Relaxed structures from a DFT study of these cases:
- tetrakis(dimethylamido)hafnium adsorbed on a full inhibitor layer of 3-hexyne (bound by hexyne + H* → C6H11*; 2.8 per nm²) on Cu2O(100) with 5.6 bridging OH per nm² (a model of copper's native oxide)
- the reaction O-H* + Hf(NMe2)4 → O-Hf(NMe2)3* + HNMe2 (Hf(NMe2)4 = tetrakis(dimethylamido)hafnium) at a full inhibitor layer of 3-hexyne (bound by hexyne + H* → C6H11*; 2.8 per nm²) on Cu2O(100) with 5.6 bridging OH per nm² (a model of copper's native oxide)
- the reaction Hf(NMe2)4 → Hf(NMe2)3* + NMe2* (Hf(NMe2)4 = tetrakis(dimethylamido)hafnium) at a full inhibitor layer of 3-hexyne (bound by hexyne + H* → C6H11*; 2.8 per nm²) on Cu2O(100) with 5.6 bridging OH per nm² (a model of copper's native oxide)
- the reaction O-[C6H11]* + Hf(NMe2)4 → O-Hf(NMe2)3* + [C6H11]NMe2 (Hf(NMe2)4 = tetrakis(dimethylamido)hafnium) at a full inhibitor layer of 3-hexyne (bound by hexyne + H* → C6H11*; 2.8 per nm²) on Cu2O(100) with 5.6 bridging OH per nm² (a model of copper's native oxide)
- tetrakis(dimethylamido)hafnium adsorbed on a full inhibitor layer of 3-hexyne (bound by hexyne + H* → C6H11*; 2.8 per nm²), less one molecule per cell, on Cu2O(100) with 5.6 bridging OH per nm² (a model of copper's native oxide)
- the reaction O-H* + Hf(NMe2)4 → O-Hf(NMe2)3* + HNMe2 (Hf(NMe2)4 = tetrakis(dimethylamido)hafnium) at a full inhibitor layer of 3-hexyne (bound by hexyne + H* → C6H11*; 2.8 per nm²), less one molecule per cell, on Cu2O(100) with 5.6 bridging OH per nm² (a model of copper's native oxide)
- the reaction Hf(NMe2)4 → Hf(NMe2)3* + NMe2* (Hf(NMe2)4 = tetrakis(dimethylamido)hafnium) at a full inhibitor layer of 3-hexyne (bound by hexyne + H* → C6H11*; 2.8 per nm²), less one molecule per cell, on Cu2O(100) with 5.6 bridging OH per nm² (a model of copper's native oxide)
- the reaction O-[C6H11]* + Hf(NMe2)4 → O-Hf(NMe2)3* + [C6H11]NMe2 (Hf(NMe2)4 = tetrakis(dimethylamido)hafnium) at a full inhibitor layer of 3-hexyne (bound by hexyne + H* → C6H11*; 2.8 per nm²), less one molecule per cell, on Cu2O(100) with 5.6 bridging OH per nm² (a model of copper's native oxide)

They can include metastable forms and reference structures, such as a clean host or a free molecule. Learned potentials proposed many of the starting structures, and made any amorphous part.

A slab (C32Cu64H80HfN4O40), relaxed in r2SCAN+rVV10 with the first 56 atoms held:
221
Lattice="11.9648 0 0 0 11.9648 0 0 0 32.5" pbc="T T F"
H 2.984 0.804 6.008
H 8.967 0.816 6.012
H 5.975 3.802 6.002
H 11.955 3.81 6.005
H 2.991 6.791 6.003
H 8.97 6.787 6
H 5.982 9.79 6.003
H 11.963 9.783 6.015
O 5.976 2.989 6.521
O 11.957 2.994 6.521
O 2.989 5.976 6.522
O 8.971 5.975 6.521
O 5.98 8.975 6.521
O 11.962 8.967 6.53
O 2.984 11.954 6.526
O 8.966 11.963 6.525
Cu 1.565 0.014 7.71
Cu 4.402 0.014 7.711
Cu 7.549 0.019 7.711
Cu 10.384 0.017 7.71
Cu 1.411 3.013 7.706
Cu 4.558 3.011 7.706
Cu 7.394 3.013 7.707
Cu 10.54 3.014 7.707
Cu 1.57 6.001 7.707
Cu 4.406 5.999 7.708
Cu 7.552 5.999 7.706
Cu 10.388 6.001 7.708
Cu 1.416 8.988 7.714
Cu 4.563 8.997 7.707
Cu 7.397 8.995 7.708
Cu 10.542 8.988 7.713
O 5.975 0.001 8.656
O 2.984 2.989 8.651
O 8.967 2.991 8.653
O 5.98 5.982 8.652
O 11.962 5.983 8.652
O 2.992 8.972 8.655
O 8.968 8.971 8.656
O 11.957 11.963 8.655
Cu 2.983 1.487 9.713
Cu 5.978 1.505 9.71
Cu 8.969 1.488 9.714
Cu 11.959 1.503 9.708
Cu 2.985 4.491 9.708
Cu 5.98 4.481 9.716
Cu 8.97 4.493 9.71
Cu 11.96 4.482 9.714
Cu 2.989 7.469 9.715
Cu 5.978 7.486 9.708
Cu 8.969 7.469 9.718
Cu 11.961 7.485 9.71
Cu 2.986 10.476 9.71
Cu 5.977 10.463 9.717
Cu 8.969 10.476 9.71
Cu 11.958 10.46 9.715
O 2.964 0.001 10.81
O 0.08 2.991 10.774
O 5.917 2.99 10.776
O 2.921 5.982 10.782
O 9.026 5.978 10.794
O 0.006 8.967 10.807
O 5.982 8.967 10.801
O 8.97 11.958 10.779
Cu 7.456 2.976 11.771
Cu 10.523 2.953 11.787
Cu 7.506 5.945 11.833
Cu 4.423 5.996 11.824
Cu 4.479 11.95 11.846
Cu 7.457 11.924 11.818
Cu 10.461 11.89 11.843
Cu 4.467 2.944 11.897
Cu 1.544 3.015 11.879
Cu 1.482 5.982 11.918
Cu 10.495 5.974 11.907
Cu 7.498 8.899 11.863
Cu 10.516 8.884 11.945
Cu 4.481 9.048 11.881
Cu 1.466 9.077 11.933
Cu 1.472 11.959 11.886
O 8.986 2.946 12.773
O 5.951 5.944 12.823
O 5.977 11.938 12.905
O 11.931 11.862 12.932
O 3.006 3.002 12.996
O 0.01 5.978 13.005
O 8.981 8.787 12.968
O 2.987 9.211 12.964
Cu 8.931 1.385 13.744
Cu 9.058 4.538 13.696
Cu 11.684 1.499 13.828
Cu 6.209 1.581 13.784
Cu 6.004 4.371 13.767
Cu 3.084 4.635 13.843
Cu 6.079 7.488 13.799
Cu 2.959 7.589 13.819
Cu 6.11 10.312 13.795
Cu 8.93 10.402 13.841
Cu 11.79 4.367 13.881
Cu 0.095 7.577 13.928
Cu 11.918 10.321 13.936
Cu 2.336 1.637 14.025
Cu 8.805 7.264 13.993
Cu 3.541 10.485 14.223
O 8.933 11.918 14.905
H 4.285 0.705 15
O 11.508 2.927 15.012
O 6.134 2.983 14.983
O 3.046 6.123 14.963
O 6.271 8.885 14.99
O 8.919 5.775 15.099
O 0.177 8.955 15.183
O 1.791 0.542 15.426
H 6.972 3.157 15.452
H 8.162 11.922 15.485
H 5.514 8.838 15.594
C 4.047 11.787 15.616
H 0.231 2.848 15.686
H 0.685 6.249 15.906
H 2.332 3.772 15.954
H 6.1 11.388 16.028
C 2.686 11.788 16.018
H 9.358 3.475 16.053
H 10.888 6.189 16.148
H 6.608 6.557 16.143
H 10.617 10.78 16.095
H 4.759 4.463 16.207
C 8.282 5.256 16.189
C 3.586 6.232 16.209
H 3.328 8.296 16.248
C 11.501 8.924 16.399
C 8.569 4.001 16.594
C 11.845 6.381 16.636
C 5.162 11.468 16.592
H 8.622 7.951 16.726
C 3.969 4.918 16.82
C 3.721 7.436 16.798
C 10.734 9.952 16.793
H 1.518 10.22 16.818
C 2.804 3.935 16.931
C 7.346 6.194 16.873
H 5.028 10.486 17.056
H 5.421 1.56 17.194
C 2.193 10.993 17.195
H 3.151 2.963 17.288
C 11.893 7.767 17.273
H 8.056 10.397 17.321
H 0.019 5.612 17.401
H 7.837 2.235 17.516
C 8.08 7.383 17.486
H 2.041 4.309 17.613
H 6.797 5.655 17.646
H 0.954 7.951 17.616
H 8.928 11.908 17.633
H 0.537 0.32 17.718
C 5.303 0.58 17.663
H 3.03 10.492 17.683
C 7.981 3.29 17.777
H 4.386 5.09 17.814
H 6.982 3.673 18.011
H 7.377 8.063 17.97
C 8.745 10.897 18.009
H 4.867 8.631 18.136
C 10.058 10.123 18.121
H 8.801 7.039 18.232
C 4.292 7.697 18.161
H 11.263 7.785 18.164
C 1.428 11.868 18.189
H 6.168 0.401 18.308
H 4.412 0.616 18.296
H 5.017 6.923 18.424
H 2.042 0.731 18.553
H 9.867 9.156 18.59
H 9.857 2.969 18.82
H 10.715 10.667 18.813
H 4.746 3.133 19.036
C 8.859 3.361 19.027
H 0.395 3.665 18.966
H 8.254 10.983 18.981
H 1.117 11.273 19.049
H 2.54 8.607 19.085
C 3.25 7.799 19.276
H 8.971 4.396 19.359
H 2.683 6.868 19.352
H 1.142 5.135 19.605
H 8.429 2.781 19.849
H 5.699 5.271 19.79
C 0.45 4.317 19.852
H 11.419 4.765 19.989
H 3.602 2.282 20.085
C 4.487 2.927 20.085
H 3.721 7.981 20.245
H 0.033 1.743 20.495
H 5.324 2.349 20.511
N 4.237 4.144 20.828
C 5.392 5.013 20.816
N 0.898 3.597 21.025
C 0.052 2.466 21.326
H 6.264 4.54 21.294
H 5.184 5.949 21.341
H 0.456 6.767 21.388
H 10.975 2.774 21.505
H 1.531 8.156 21.603
Hf 2.534 4.39 21.933
C 1.15 7.243 22.084
H 0.413 1.95 22.217
N 2.221 6.341 22.44
H 3.658 7.828 22.918
H 0.573 7.558 22.967
H 4.586 2.266 23.116
C 3.156 6.953 23.362
N 2.85 3.317 23.625
H 3.936 6.242 23.658
C 3.907 2.391 23.961
H 3.508 1.401 24.227
H 2.66 7.294 24.284
H 1.146 4.236 24.45
C 1.928 3.519 24.725
H 4.498 2.741 24.821
H 1.43 2.583 25.017
H 2.435 3.914 25.619

A slab (C32Cu64H80HfN4O40), relaxed in r2SCAN+rVV10 with the first 56 atoms held:
221
Lattice="11.9648 0 0 0 11.9648 0 0 0 32.5" pbc="T T F"
H 2.984 0.804 6.008
H 8.967 0.816 6.012
H 5.975 3.802 6.002
H 11.955 3.81 6.005
H 2.991 6.791 6.003
H 8.97 6.787 6
H 5.982 9.79 6.003
H 11.963 9.783 6.015
O 5.976 2.989 6.521
O 11.957 2.994 6.521
O 2.989 5.976 6.522
O 8.971 5.975 6.521
O 5.98 8.975 6.521
O 11.962 8.967 6.53
O 2.984 11.954 6.526
O 8.966 11.963 6.525
Cu 1.565 0.014 7.71
Cu 4.402 0.014 7.711
Cu 7.549 0.019 7.711
Cu 10.384 0.017 7.71
Cu 1.411 3.013 7.706
Cu 4.558 3.011 7.706
Cu 7.394 3.013 7.707
Cu 10.54 3.014 7.707
Cu 1.57 6.001 7.707
Cu 4.406 5.999 7.708
Cu 7.552 5.999 7.706
Cu 10.388 6.001 7.708
Cu 1.416 8.988 7.714
Cu 4.563 8.997 7.707
Cu 7.397 8.995 7.708
Cu 10.542 8.988 7.713
O 5.975 0.001 8.656
O 2.984 2.989 8.651
O 8.967 2.991 8.653
O 5.98 5.982 8.652
O 11.962 5.983 8.652
O 2.992 8.972 8.655
O 8.968 8.971 8.656
O 11.957 11.963 8.655
Cu 2.983 1.487 9.713
Cu 5.978 1.505 9.71
Cu 8.969 1.488 9.714
Cu 11.959 1.503 9.708
Cu 2.985 4.491 9.708
Cu 5.98 4.481 9.716
Cu 8.97 4.493 9.71
Cu 11.96 4.482 9.714
Cu 2.989 7.469 9.715
Cu 5.978 7.486 9.708
Cu 8.969 7.469 9.718
Cu 11.961 7.485 9.71
Cu 2.986 10.476 9.71
Cu 5.977 10.463 9.717
Cu 8.969 10.476 9.71
Cu 11.958 10.46 9.715
O 2.955 0.002 10.809
O 0.064 2.99 10.778
O 5.917 2.991 10.777
O 2.92 5.982 10.78
O 9.046 5.978 10.795
O 5.986 8.968 10.8
O 11.961 8.966 10.807
O 8.98 11.958 10.778
Cu 7.456 2.989 11.775
Cu 10.513 2.955 11.803
Cu 7.527 5.946 11.834
Cu 4.428 6.003 11.813
Cu 7.463 11.933 11.81
Cu 4.473 11.957 11.836
Cu 1.465 0.001 11.886
Cu 4.462 2.95 11.894
Cu 1.531 3.012 11.879
Cu 1.488 5.962 11.921
Cu 10.509 5.953 11.92
Cu 7.506 8.894 11.857
Cu 10.502 8.876 11.935
Cu 1.462 9.089 11.917
Cu 4.479 9.057 11.873
Cu 10.463 11.904 11.852
O 8.977 2.967 12.794
O 5.96 5.957 12.805
O 2.979 9.233 12.948
O 11.931 11.882 12.943
O 5.977 11.957 12.885
O 2.997 3.014 12.991
O 0.027 5.918 13.021
O 8.98 8.773 12.974
Cu 9.082 4.551 13.73
Cu 8.916 1.399 13.755
Cu 6.185 1.6 13.766
Cu 5.979 4.387 13.751
Cu 3.075 4.638 13.849
Cu 6.097 7.506 13.771
Cu 2.955 7.608 13.798
Cu 6.115 10.335 13.774
Cu 8.92 10.402 13.829
Cu 11.673 1.503 13.861
Cu 11.792 4.332 13.935
Cu 11.854 10.322 13.91
Cu 8.856 7.245 14.006
Cu 0.073 7.492 13.965
Cu 2.338 1.684 14.063
Cu 3.55 10.51 14.198
O 3.048 6.145 14.941
O 8.905 11.918 14.901
H 4.298 0.731 15.02
O 6.09 2.998 14.967
O 6.3 8.906 14.957
O 11.479 2.906 15.072
O 8.996 5.781 15.149
O 0.095 8.931 15.126
O 1.801 0.559 15.436
H 6.932 3.167 15.429
H 8.128 11.918 15.473
H 5.559 8.849 15.578
C 4.059 11.795 15.606
H 0.193 2.81 15.752
H 11.713 6.061 16.049
H 6.572 6.523 15.961
H 6.111 11.41 16.038
C 2.694 11.773 15.993
H 1.99 4.081 16.15
H 10.432 10.662 16.072
H 9.328 3.47 16.151
H 4.562 4.371 16.17
C 8.258 5.263 16.174
C 3.589 6.252 16.184
H 3.463 8.328 16.179
C 11.509 8.91 16.387
C 8.497 4.007 16.609
C 5.163 11.457 16.589
H 8.532 7.947 16.72
H 1.511 10.173 16.693
C 3.876 4.928 16.823
C 7.249 6.19 16.761
C 3.792 7.456 16.752
C 10.675 9.878 16.787
H 5.036 10.459 17.02
C 2.61 4.103 17.054
C 11.538 6.422 17.069
H 1.192 7.824 17.103
C 2.193 10.913 17.119
H 5.357 1.534 17.259
H 2.859 3.07 17.309
H 10.466 6.362 17.252
C 0.11 7.837 17.271
C 7.886 7.41 17.419
H 8.045 10.357 17.41
H 7.741 2.234 17.495
H 6.64 5.649 17.486
H 3.024 10.372 17.574
H 0.566 0.243 17.719
C 5.268 0.537 17.697
C 7.75 3.309 17.712
H 6.697 3.613 17.722
H 8.953 11.837 17.747
H 4.383 5.078 17.778
H 0.078 5.735 17.753
H 7.12 8.105 17.763
H 2.013 4.531 17.861
C 4.288 7.693 18.147
C 10.058 10.016 18.148
C 8.759 10.819 18.098
H 4.837 8.641 18.184
C 1.439 11.729 18.165
H 6.136 0.364 18.338
H 4.375 0.524 18.326
H 8.489 7.11 18.281
H 11.922 8.134 18.313
H 5.015 6.927 18.43
H 11.705 3.497 18.506
H 2.075 0.542 18.595
H 9.863 9.034 18.586
H 10.749 10.523 18.837
H 1.192 2.644 19.04
H 2.47 8.537 18.997
H 1.1 11.083 18.977
H 4.522 2.999 19.107
H 9.384 3.186 19.128
C 8.346 3.515 19.103
H 8.292 10.884 19.083
H 2.616 6.791 19.183
C 3.177 7.73 19.196
C 0.254 3.077 19.387
H 8.328 4.573 19.378
H 11.59 2.256 19.766
H 5.63 5.161 19.769
H 7.788 2.955 19.859
H 3.238 2.371 20.15
C 4.167 2.956 20.147
H 10.702 5.23 20.102
H 3.579 7.868 20.202
N 0.493 4.074 20.403
H 4.91 2.384 20.726
N 3.949 4.276 20.702
C 5.169 5.043 20.763
H 0.625 7.233 20.803
C 11.214 4.651 20.885
H 10.512 3.879 21.235
H 4.976 6.041 21.164
H 5.924 4.555 21.4
Hf 2.122 4.59 21.526
H 1.639 8.468 21.551
H 11.394 5.334 21.725
C 1.094 7.532 21.744
N 1.976 6.497 22.24
H 0.293 7.767 22.463
H 4.256 3.072 23.233
N 2.184 3.371 23.159
H 3.29 7.796 23.269
H 0.092 3.426 23.367
C 2.655 6.915 23.449
H 3.3 1.696 23.811
C 3.354 2.795 23.782
H 3.294 6.115 23.831
H 0.833 1.9 23.864
C 0.971 2.992 23.851
H 1.946 7.183 24.248
H 3.474 3.135 24.823
H 0.973 3.333 24.897

A slab (C32Cu64H80HfN4O40), relaxed in r2SCAN+rVV10 with the first 56 atoms held:
221
Lattice="11.9648 0 0 0 11.9648 0 0 0 32.5" pbc="T T F"
H 2.984 0.804 6.008
H 8.967 0.816 6.012
H 5.975 3.802 6.002
H 11.955 3.81 6.005
H 2.991 6.791 6.003
H 8.97 6.787 6
H 5.982 9.79 6.003
H 11.963 9.783 6.015
O 5.976 2.989 6.521
O 11.957 2.994 6.521
O 2.989 5.976 6.522
O 8.971 5.975 6.521
O 5.98 8.975 6.521
O 11.962 8.967 6.53
O 2.984 11.954 6.526
O 8.966 11.963 6.525
Cu 1.565 0.014 7.71
Cu 4.402 0.014 7.711
Cu 7.549 0.019 7.711
Cu 10.384 0.017 7.71
Cu 1.411 3.013 7.706
Cu 4.558 3.011 7.706
Cu 7.394 3.013 7.707
Cu 10.54 3.014 7.707
Cu 1.57 6.001 7.707
Cu 4.406 5.999 7.708
Cu 7.552 5.999 7.706
Cu 10.388 6.001 7.708
Cu 1.416 8.988 7.714
Cu 4.563 8.997 7.707
Cu 7.397 8.995 7.708
Cu 10.542 8.988 7.713
O 5.975 0.001 8.656
O 2.984 2.989 8.651
O 8.967 2.991 8.653
O 5.98 5.982 8.652
O 11.962 5.983 8.652
O 2.992 8.972 8.655
O 8.968 8.971 8.656
O 11.957 11.963 8.655
Cu 2.983 1.487 9.713
Cu 5.978 1.505 9.71
Cu 8.969 1.488 9.714
Cu 11.959 1.503 9.708
Cu 2.985 4.491 9.708
Cu 5.98 4.481 9.716
Cu 8.97 4.493 9.71
Cu 11.96 4.482 9.714
Cu 2.989 7.469 9.715
Cu 5.978 7.486 9.708
Cu 8.969 7.469 9.718
Cu 11.961 7.485 9.71
Cu 2.986 10.476 9.71
Cu 5.977 10.463 9.717
Cu 8.969 10.476 9.71
Cu 11.958 10.46 9.715
O 2.98 0.001 10.811
O 0.097 2.991 10.771
O 5.906 2.99 10.777
O 2.912 5.982 10.782
O 9.017 5.979 10.794
O 0.005 8.967 10.806
O 5.984 8.967 10.801
O 8.968 11.957 10.78
Cu 10.535 2.947 11.776
Cu 7.451 2.969 11.763
Cu 7.492 5.941 11.825
Cu 4.41 5.989 11.828
Cu 7.458 11.932 11.824
Cu 10.464 11.891 11.838
Cu 1.552 3.017 11.888
Cu 4.469 2.953 11.914
Cu 1.471 5.984 11.917
Cu 10.488 5.972 11.904
Cu 7.499 8.906 11.863
Cu 10.515 8.891 11.944
Cu 4.483 9.048 11.881
Cu 1.467 9.077 11.929
Cu 1.484 11.958 11.878
Cu 4.491 11.956 11.853
O 8.993 2.929 12.75
O 5.94 5.927 12.821
O 11.941 11.863 12.919
O 5.984 11.957 12.919
O 3.008 3.016 13.014
O 11.964 5.973 13.005
O 8.981 8.805 12.969
O 2.988 9.213 12.96
Cu 8.938 1.382 13.742
Cu 9.03 4.519 13.674
Cu 11.692 1.494 13.821
Cu 6.229 1.598 13.803
Cu 6.025 4.367 13.784
Cu 6.075 7.475 13.791
Cu 2.934 7.587 13.81
Cu 6.114 10.318 13.79
Cu 8.931 10.416 13.85
Cu 11.79 4.359 13.881
Cu 3.041 4.631 13.883
Cu 0.087 7.579 13.917
Cu 11.92 10.327 13.927
Cu 8.784 7.28 13.985
Cu 2.338 1.673 14.063
Cu 3.546 10.502 14.204
O 8.941 11.928 14.919
H 4.286 0.73 14.99
O 11.506 2.917 15.008
O 6.159 2.993 15.015
O 3.004 6.134 14.976
O 6.269 8.878 14.973
O 8.859 5.766 15.054
O 0.17 8.959 15.172
O 1.796 0.546 15.432
H 6.993 3.172 15.49
H 8.169 11.937 15.497
H 5.515 8.829 15.58
C 4.059 11.803 15.596
H 0.222 2.832 15.688
H 0.639 6.241 15.875
H 9.396 3.496 15.991
H 6.118 11.406 15.988
C 2.701 11.779 16
H 4.583 4.39 16.147
H 10.841 6.217 16.12
H 10.639 10.798 16.097
C 8.309 5.26 16.195
C 3.578 6.257 16.205
H 6.632 6.546 16.195
H 3.357 8.327 16.22
H 2.052 4.001 16.313
C 11.501 8.93 16.392
C 8.65 4.017 16.595
C 11.804 6.383 16.608
C 5.184 11.48 16.56
H 8.657 7.953 16.731
C 3.936 4.949 16.837
C 3.746 7.467 16.772
C 10.749 9.967 16.793
H 1.51 10.216 16.781
C 7.389 6.192 16.908
H 5.056 10.495 17.02
H 5.435 1.571 17.178
C 2.71 4.102 17.183
C 2.217 10.957 17.161
C 11.885 7.764 17.255
H 8.073 10.401 17.34
H 11.93 5.603 17.363
H 3.008 3.098 17.494
C 8.127 7.388 17.503
C 5.332 0.585 17.638
H 7.762 2.358 17.608
H 0.956 7.927 17.583
H 3.052 10.42 17.613
H 8.935 11.92 17.637
H 4.515 5.131 17.743
H 6.86 5.649 17.692
H 0.624 0.331 17.76
C 8.242 3.316 17.853
H 2.138 4.559 17.994
H 7.429 8.071 17.991
C 8.764 10.91 18.019
C 4.327 7.726 18.13
H 4.876 8.675 18.113
C 10.084 10.146 18.124
H 10.198 2.447 18.212
H 8.858 7.052 18.242
H 11.27 7.787 18.156
C 1.508 11.83 18.197
H 6.205 0.404 18.269
H 4.45 0.606 18.282
H 7.496 3.89 18.408
H 5.074 6.967 18.376
H 2.164 0.659 18.561
H 9.905 9.182 18.604
C 9.446 3.028 18.752
H 10.744 10.702 18.805
H 5.041 3.44 18.961
H 8.281 10.999 18.995
H 0.745 3.071 19.105
H 9.92 3.958 19.073
H 2.54 8.55 19.07
H 1.195 11.227 19.051
H 2.776 6.824 19.35
C 3.294 7.783 19.257
H 9.157 2.462 19.641
H 0.312 5.49 19.669
H 4.017 2.363 19.917
C 4.9 3.013 19.965
H 6.01 5.463 20.086
H 5.768 2.363 20.163
C 0.827 2.907 20.191
H 3.777 8.011 20.21
H 1.495 2.054 20.347
H 11.793 2.608 20.545
C 0.416 5.198 20.727
N 1.314 4.078 20.892
N 4.74 4.026 20.985
C 5.87 4.921 21.038
H 11.368 4.966 21.095
H 6.81 4.382 21.236
H 0.774 6.073 21.276
H 5.739 5.663 21.828
H 3.115 6.687 21.825
Hf 3.003 3.948 22.057
H 3.76 0.214 22.459
H 4.945 1.527 22.599
N 2.963 2.117 22.926
C 3.071 6.724 22.922
H 1.37 0.717 22.951
C 4.016 1.13 23.012
H 2.191 7.33 23.188
H 3.966 7.268 23.259
H 0.923 2.379 23.362
C 1.711 1.627 23.468
N 3.006 5.387 23.474
H 4.209 0.835 24.054
H 1.797 1.384 24.537
C 2.959 5.377 24.916
H 2.91 4.35 25.284
H 2.082 5.92 25.298
H 3.849 5.851 25.353

A slab (C24Cu64H56O40), relaxed in r2SCAN+rVV10 with the first 56 atoms held:
184
Lattice="11.9648 0 0 0 11.9648 0 0 0 27.5" pbc="T T F"
H 2.984 0.804 6.008
H 8.967 0.816 6.012
H 5.975 3.802 6.002
H 11.955 3.81 6.005
H 2.991 6.791 6.003
H 8.97 6.787 6
H 5.982 9.79 6.003
H 11.963 9.783 6.015
O 5.976 2.989 6.521
O 11.957 2.994 6.521
O 2.989 5.976 6.522
O 8.971 5.975 6.521
O 5.98 8.975 6.521
O 11.962 8.967 6.53
O 2.984 11.954 6.526
O 8.966 11.963 6.525
Cu 1.565 0.014 7.71
Cu 4.402 0.014 7.711
Cu 7.549 0.019 7.711
Cu 10.384 0.017 7.71
Cu 1.411 3.013 7.706
Cu 4.558 3.011 7.706
Cu 7.394 3.013 7.707
Cu 10.54 3.014 7.707
Cu 1.57 6.001 7.706
Cu 4.406 5.999 7.708
Cu 7.552 5.999 7.706
Cu 10.388 6.001 7.708
Cu 1.416 8.988 7.714
Cu 4.563 8.997 7.706
Cu 7.397 8.995 7.708
Cu 10.542 8.988 7.713
O 5.975 0.001 8.656
O 2.984 2.989 8.651
O 8.967 2.991 8.653
O 5.98 5.982 8.652
O 11.962 5.983 8.652
O 2.992 8.972 8.655
O 8.968 8.971 8.656
O 11.957 11.963 8.655
Cu 2.983 1.487 9.713
Cu 5.978 1.505 9.71
Cu 8.969 1.488 9.714
Cu 11.959 1.503 9.708
Cu 2.985 4.491 9.708
Cu 5.98 4.481 9.716
Cu 8.97 4.493 9.71
Cu 11.96 4.482 9.714
Cu 2.989 7.469 9.715
Cu 5.978 7.486 9.708
Cu 8.969 7.469 9.718
Cu 11.961 7.485 9.71
Cu 2.986 10.476 9.71
Cu 5.977 10.463 9.717
Cu 8.969 10.476 9.71
Cu 11.958 10.46 9.715
O 2.976 0.001 10.81
O 0.096 2.991 10.771
O 5.91 2.991 10.776
O 2.923 5.982 10.783
O 9.018 5.979 10.794
O 0.019 8.967 10.808
O 5.97 8.967 10.803
O 8.955 11.958 10.779
Cu 7.453 2.975 11.763
Cu 10.533 2.951 11.773
Cu 4.419 5.996 11.832
Cu 7.495 5.951 11.831
Cu 7.445 11.926 11.824
Cu 10.455 11.886 11.831
Cu 4.469 2.947 11.908
Cu 1.554 3.016 11.883
Cu 1.483 5.983 11.919
Cu 10.495 5.978 11.897
Cu 7.488 8.907 11.861
Cu 10.52 8.889 11.936
Cu 4.477 9.043 11.896
Cu 1.475 9.07 11.944
Cu 1.479 11.953 11.876
Cu 4.481 11.95 11.859
O 8.993 2.941 12.75
O 5.946 5.951 12.832
O 5.974 11.945 12.925
O 11.932 11.854 12.91
O 3.01 3 13.008
O 0.007 5.978 12.999
O 8.98 8.802 12.954
O 2.989 9.194 12.99
Cu 8.931 1.388 13.731
Cu 9.045 4.54 13.661
Cu 11.69 1.489 13.807
Cu 6.221 1.59 13.798
Cu 6.023 4.377 13.774
Cu 6.075 7.492 13.814
Cu 6.113 10.317 13.811
Cu 8.925 10.415 13.832
Cu 11.797 4.362 13.869
Cu 3.068 4.621 13.869
Cu 0.082 7.574 13.924
Cu 2.965 7.575 13.852
Cu 11.907 10.321 13.921
Cu 2.342 1.633 14.031
Cu 8.795 7.284 13.981
Cu 3.552 10.472 14.242
O 8.923 11.929 14.9
H 4.288 0.702 15.014
O 11.517 2.915 14.991
O 6.165 2.995 14.996
O 3.04 6.104 14.991
O 6.278 8.887 15.005
O 8.889 5.776 15.058
O 0.15 8.959 15.172
O 1.789 0.516 15.405
H 7.004 3.17 15.462
H 8.145 11.934 15.47
H 5.53 8.848 15.619
C 4.051 11.785 15.631
H 0.235 2.829 15.669
H 0.664 6.257 15.911
H 9.443 3.503 15.959
C 2.684 11.764 16.006
H 2.096 3.881 16.134
H 10.575 10.78 16.068
H 6.098 11.39 16.073
H 4.604 4.335 16.156
C 8.321 5.241 16.178
C 3.572 6.184 16.244
H 10.868 6.191 16.152
H 6.615 6.49 16.168
H 3.37 8.252 16.306
C 11.467 8.93 16.385
C 8.676 3.996 16.56
C 11.824 6.391 16.64
C 5.155 11.484 16.625
H 8.619 7.922 16.724
C 3.91 4.849 16.834
C 10.691 9.955 16.769
H 1.52 10.175 16.764
C 7.372 6.147 16.887
C 3.728 7.375 16.852
C 2.683 3.96 17.056
H 5.012 10.513 17.11
H 5.417 1.591 17.185
C 2.176 10.952 17.164
H 2.986 2.951 17.342
C 11.867 7.783 17.265
H 8.008 10.348 17.266
H 0.003 5.63 17.412
H 7.822 2.283 17.498
C 8.084 7.356 17.49
H 0.929 7.973 17.601
H 8.831 11.883 17.598
H 0.507 0.271 17.653
C 5.289 0.621 17.674
H 6.846 5.591 17.664
H 3.007 10.455 17.666
C 8.253 3.251 17.787
H 2.033 4.368 17.833
H 4.434 4.985 17.782
H 7.369 8.032 17.963
C 8.672 10.865 17.964
C 10.006 10.128 18.091
C 1.379 11.808 18.148
H 10.224 2.441 18.186
H 8.807 7.032 18.243
C 4.26 7.602 18.236
H 11.243 7.805 18.159
H 4.863 8.518 18.243
H 6.147 0.449 18.328
H 4.393 0.675 18.298
H 7.464 3.78 18.327
H 1.984 0.66 18.549
H 4.95 6.801 18.515
H 9.839 9.163 18.574
C 9.436 2.979 18.72
H 10.646 10.699 18.777
H 8.167 10.932 18.931
H 1.035 11.198 18.984
H 9.862 3.916 19.085
H 2.507 8.561 19.1
H 2.567 6.818 19.346
C 3.176 7.724 19.31
H 9.137 2.375 19.579
H 3.615 7.884 20.298
